Relaxed structures from a DFT study of atomic H adsorbed on Rh(111) precovered with 4.0 Cl per nm²

They can include metastable forms and reference structures, such as a clean host or a free molecule. Learned potentials proposed many of the starting structures, and made any amorphous part.

A slab (Cl4HRh64), relaxed in rev-vdW-DF2 with the first 32 atoms held:
69
Lattice="10.7803 0 0 -5.3901 9.336 0 0 0 22.5" pbc="T T F"
Rh 0 1.556 6
Rh 2.695 1.556 6
Rh 5.39 1.556 6
Rh 8.085 1.556 6
Rh -1.347 3.89 6
Rh 1.347 3.89 6
Rh 4.043 3.89 6
Rh 6.738 3.89 6
Rh -2.695 6.224 6
Rh 0 6.224 6
Rh 2.695 6.224 6
Rh 5.39 6.224 6
Rh -4.043 8.558 6
Rh -1.348 8.558 6
Rh 1.348 8.558 6
Rh 4.043 8.558 6
Rh 1.347 0.778 8.2
Rh 4.043 0.778 8.2
Rh 6.738 0.778 8.2
Rh 9.433 0.778 8.2
Rh 0 3.112 8.2
Rh 2.695 3.112 8.2
Rh 5.39 3.112 8.2
Rh 8.085 3.112 8.2
Rh -1.347 5.446 8.2
Rh 1.347 5.446 8.2
Rh 4.043 5.446 8.2
Rh 6.738 5.446 8.2
Rh -2.695 7.78 8.2
Rh 0 7.78 8.2
Rh 2.695 7.78 8.2
Rh 5.39 7.78 8.2
Rh 5.387 0.003 10.35
Rh 2.687 0.002 10.418
Rh 10.775 0.001 10.361
Rh 1.348 2.332 10.353
Rh 4.045 2.333 10.364
Rh 6.727 2.332 10.371
Rh 9.423 2.334 10.351
Rh 0.002 4.653 10.399
Rh 2.695 4.671 10.354
Rh 5.391 4.668 10.427
Rh 8.08 4.671 10.355
Rh -1.352 7.013 10.37
Rh 1.349 7.012 10.371
Rh 4.04 7.003 10.355
Rh 6.733 7.005 10.356
Rh 2.701 9.333 10.421
Rh 2.666 1.54 12.542
Rh 8.104 1.537 12.545
Rh -0.006 1.556 12.509
Rh 5.388 1.552 12.542
Rh 1.313 3.9 12.546
Rh -2.675 6.235 12.513
Rh -0.031 6.202 12.543
Rh 2.701 6.219 12.544
Rh -1.33 3.91 12.551
Rh 4.058 3.909 12.556
Rh 6.713 3.913 12.559
Rh 5.392 6.198 12.559
Rh -1.362 8.547 12.567
Rh -4.024 8.564 12.557
Rh 1.337 8.57 12.615
Rh 4.024 8.571 12.554
H 1.379 6.899 13.515
Cl 2.672 3.123 14.402
Cl 8.082 3.126 14.405
Cl 5.39 7.781 14.41
Cl 5.312 0.103 14.471

A slab (Cl4HRh64), relaxed in rev-vdW-DF2 with the first 32 atoms held:
69
Lattice="10.7803 0 0 -5.3901 9.336 0 0 0 22.5" pbc="T T F"
Rh 0 1.556 6
Rh 2.695 1.556 6
Rh 5.39 1.556 6
Rh 8.085 1.556 6
Rh -1.347 3.89 6
Rh 1.347 3.89 6
Rh 4.043 3.89 6
Rh 6.738 3.89 6
Rh -2.695 6.224 6
Rh 0 6.224 6
Rh 2.695 6.224 6
Rh 5.39 6.224 6
Rh -4.043 8.558 6
Rh -1.348 8.558 6
Rh 1.348 8.558 6
Rh 4.043 8.558 6
Rh 1.347 0.778 8.2
Rh 4.043 0.778 8.2
Rh 6.738 0.778 8.2
Rh 9.433 0.778 8.2
Rh 0 3.112 8.2
Rh 2.695 3.112 8.2
Rh 5.39 3.112 8.2
Rh 8.085 3.112 8.2
Rh -1.347 5.446 8.2
Rh 1.347 5.446 8.2
Rh 4.043 5.446 8.2
Rh 6.738 5.446 8.2
Rh -2.695 7.78 8.2
Rh 0 7.78 8.2
Rh 2.695 7.78 8.2
Rh 5.39 7.78 8.2
Rh 6.733 7.004 10.347
Rh 0.001 0.003 10.359
Rh 5.389 0.002 10.357
Rh 1.343 2.336 10.359
Rh 4.038 2.337 10.351
Rh 6.735 2.334 10.358
Rh 9.428 2.336 10.351
Rh -0.005 4.67 10.445
Rh 2.691 4.671 10.359
Rh 5.394 4.666 10.43
Rh 8.081 4.672 10.366
Rh -1.353 7.003 10.366
Rh 1.344 7.005 10.351
Rh 4.04 6.999 10.359
Rh -2.691 9.334 10.429
Rh 2.703 9.332 10.421
Rh 8.082 1.522 12.548
Rh -0.002 1.557 12.511
Rh 5.383 1.56 12.506
Rh -2.722 6.238 12.534
Rh 2.692 6.224 12.512
Rh 1.375 8.578 12.548
Rh 2.692 1.533 12.558
Rh -1.33 3.868 12.593
Rh 1.333 3.898 12.566
Rh 4.061 3.905 12.559
Rh 6.7 3.895 12.57
Rh 0.028 6.219 12.594
Rh 5.39 6.197 12.557
Rh -4.02 8.571 12.557
Rh -1.37 8.587 12.569
Rh 4.021 8.57 12.557
H -1.376 5.463 13.494
Cl 8.004 3.013 14.429
Cl 2.689 3.115 14.414
Cl 5.382 7.786 14.409
Cl 0.046 7.901 14.429

A slab (Cl4HRh64), relaxed in rev-vdW-DF2 with the first 32 atoms held:
69
Lattice="10.7803 0 0 -5.3901 9.336 0 0 0 22.5" pbc="T T F"
Rh 0 1.556 6
Rh 2.695 1.556 6
Rh 5.39 1.556 6
Rh 8.085 1.556 6
Rh -1.347 3.89 6
Rh 1.347 3.89 6
Rh 4.043 3.89 6
Rh 6.738 3.89 6
Rh -2.695 6.224 6
Rh 0 6.224 6
Rh 2.695 6.224 6
Rh 5.39 6.224 6
Rh -4.043 8.558 6
Rh -1.348 8.558 6
Rh 1.348 8.558 6
Rh 4.043 8.558 6
Rh 1.347 0.778 8.2
Rh 4.043 0.778 8.2
Rh 6.738 0.778 8.2
Rh 9.433 0.778 8.2
Rh 0 3.112 8.2
Rh 2.695 3.112 8.2
Rh 5.39 3.112 8.2
Rh 8.085 3.112 8.2
Rh -1.347 5.446 8.2
Rh 1.347 5.446 8.2
Rh 4.043 5.446 8.2
Rh 6.738 5.446 8.2
Rh -2.695 7.78 8.2
Rh 0 7.78 8.2
Rh 2.695 7.78 8.2
Rh 5.39 7.78 8.2
Rh 1.345 2.332 10.346
Rh 2.696 0.003 10.354
Rh 5.405 0.007 10.405
Rh 8.082 0.001 10.353
Rh -1.333 2.343 10.403
Rh 4.029 2.329 10.382
Rh 6.736 2.338 10.351
Rh 0 4.67 10.362
Rh 2.707 4.681 10.415
Rh 5.387 4.67 10.354
Rh 8.074 4.66 10.382
Rh -4.028 7.01 10.401
Rh -1.348 7.002 10.351
Rh 1.331 6.995 10.393
Rh 4.042 7.006 10.351
Rh 5.38 9.33 10.38
Rh 2.704 1.559 12.54
Rh 8.093 1.566 12.513
Rh 1.357 3.866 12.533
Rh 6.74 3.894 12.541
Rh 5.399 6.234 12.514
Rh -1.335 8.564 12.517
Rh 4.053 8.573 12.534
Rh 5.392 1.527 12.557
Rh -0.031 1.58 12.555
Rh -1.361 3.857 12.566
Rh 4.024 3.903 12.56
Rh -2.737 6.246 12.551
Rh -0.02 6.241 12.582
Rh 2.728 6.211 12.593
Rh -4.038 8.53 12.555
Rh 1.318 8.594 12.566
H 1.381 5.378 13.502
Cl 1.338 0.784 14.403
Cl 5.381 3.113 14.411
Cl -1.469 5.443 14.426
Cl 2.732 7.9 14.424

A slab (Cl4HRh64), relaxed in rev-vdW-DF2 with the first 32 atoms held:
69
Lattice="10.7803 0 0 -5.3901 9.336 0 0 0 22.5" pbc="T T F"
Rh 0 1.556 6
Rh 2.695 1.556 6
Rh 5.39 1.556 6
Rh 8.085 1.556 6
Rh -1.347 3.89 6
Rh 1.347 3.89 6
Rh 4.043 3.89 6
Rh 6.738 3.89 6
Rh -2.695 6.224 6
Rh 0 6.224 6
Rh 2.695 6.224 6
Rh 5.39 6.224 6
Rh -4.043 8.558 6
Rh -1.348 8.558 6
Rh 1.348 8.558 6
Rh 4.043 8.558 6
Rh 1.347 0.778 8.2
Rh 4.043 0.778 8.2
Rh 6.738 0.778 8.2
Rh 9.433 0.778 8.2
Rh 0 3.112 8.2
Rh 2.695 3.112 8.2
Rh 5.39 3.112 8.2
Rh 8.085 3.112 8.2
Rh -1.347 5.446 8.2
Rh 1.347 5.446 8.2
Rh 4.043 5.446 8.2
Rh 6.738 5.446 8.2
Rh -2.695 7.78 8.2
Rh 0 7.78 8.2
Rh 2.695 7.78 8.2
Rh 5.39 7.78 8.2
Rh 2.693 0.001 10.362
Rh 5.384 0.002 10.354
Rh 8.078 0.002 10.356
Rh 10.775 0.006 10.352
Rh -1.354 2.344 10.37
Rh 1.35 2.325 10.416
Rh 4.04 2.336 10.359
Rh 6.737 2.334 10.427
Rh -2.692 4.665 10.366
Rh -0.003 4.67 10.353
Rh 2.681 4.664 10.366
Rh 5.386 4.667 10.357
Rh -4.039 7.003 10.355
Rh -1.349 7.007 10.424
Rh 1.336 7.006 10.376
Rh 4.056 7.01 10.399
Rh 0.024 1.546 12.541
Rh -1.349 3.896 12.545
Rh 4.016 3.906 12.515
Rh 2.728 6.212 12.546
Rh -2.693 6.253 12.547
Rh 4.045 8.535 12.546
Rh -4.048 8.559 12.511
Rh 1.341 8.57 12.542
Rh 2.673 1.576 12.561
Rh 5.408 1.573 12.559
Rh 8.052 1.568 12.561
Rh 1.36 3.891 12.575
Rh 6.721 3.868 12.556
Rh -0.012 6.22 12.607
Rh 5.356 6.24 12.556
Rh -1.357 8.543 12.556
H 1.429 7.074 13.514
Cl 4.035 0.79 14.411
Cl 9.417 0.773 14.405
Cl 6.717 5.453 14.406
Cl -0.037 4.514 14.473

A slab (Cl4HRh64), relaxed in rev-vdW-DF2 with the first 32 atoms held:
69
Lattice="10.7803 0 0 -5.3901 9.336 0 0 0 22.5" pbc="T T F"
Rh 0 1.556 6
Rh 2.695 1.556 6
Rh 5.39 1.556 6
Rh 8.085 1.556 6
Rh -1.347 3.89 6
Rh 1.347 3.89 6
Rh 4.043 3.89 6
Rh 6.738 3.89 6
Rh -2.695 6.224 6
Rh 0 6.224 6
Rh 2.695 6.224 6
Rh 5.39 6.224 6
Rh -4.043 8.558 6
Rh -1.348 8.558 6
Rh 1.348 8.558 6
Rh 4.043 8.558 6
Rh 1.347 0.778 8.2
Rh 4.043 0.778 8.2
Rh 6.738 0.778 8.2
Rh 9.433 0.778 8.2
Rh 0 3.112 8.2
Rh 2.695 3.112 8.2
Rh 5.39 3.112 8.2
Rh 8.085 3.112 8.2
Rh -1.347 5.446 8.2
Rh 1.347 5.446 8.2
Rh 4.043 5.446 8.2
Rh 6.738 5.446 8.2
Rh -2.695 7.78 8.2
Rh 0 7.78 8.2
Rh 2.695 7.78 8.2
Rh 5.39 7.78 8.2
Rh 5.388 4.673 10.347
Rh 0.014 0.009 10.399
Rh 2.69 0.002 10.355
Rh 8.085 0.005 10.362
Rh 1.344 2.335 10.354
Rh 4.052 2.333 10.39
Rh 6.739 2.342 10.364
Rh 9.419 2.327 10.384
Rh 2.689 4.649 10.387
Rh -2.687 4.67 10.411
Rh -0.002 4.669 10.356
Rh -1.353 7.003 10.351
Rh 1.352 7.02 10.385
Rh 4.048 7.002 10.369
Rh 6.728 7.001 10.37
Rh -0.012 9.333 10.378
Rh 2.696 1.566 12.515
Rh 5.348 1.562 12.534
Rh 8.09 1.569 12.549
Rh -2.675 6.203 12.543
Rh 0.006 6.224 12.514
Rh 2.673 6.204 12.532
Rh -1.347 8.562 12.537
Rh 4.071 8.552 12.541
Rh -0.002 1.524 12.557
Rh -1.37 3.908 12.555
Rh 1.369 3.902 12.55
Rh 4.025 3.891 12.56
Rh 6.737 3.907 12.557
Rh 5.368 6.223 12.558
Rh 1.325 8.534 12.59
Rh -4.077 8.578 12.557
H 2.733 7.717 13.514
Cl 6.682 0.881 14.422
Cl -0.006 3.116 14.407
Cl 5.394 4.662 14.446
Cl -2.704 7.789 14.403
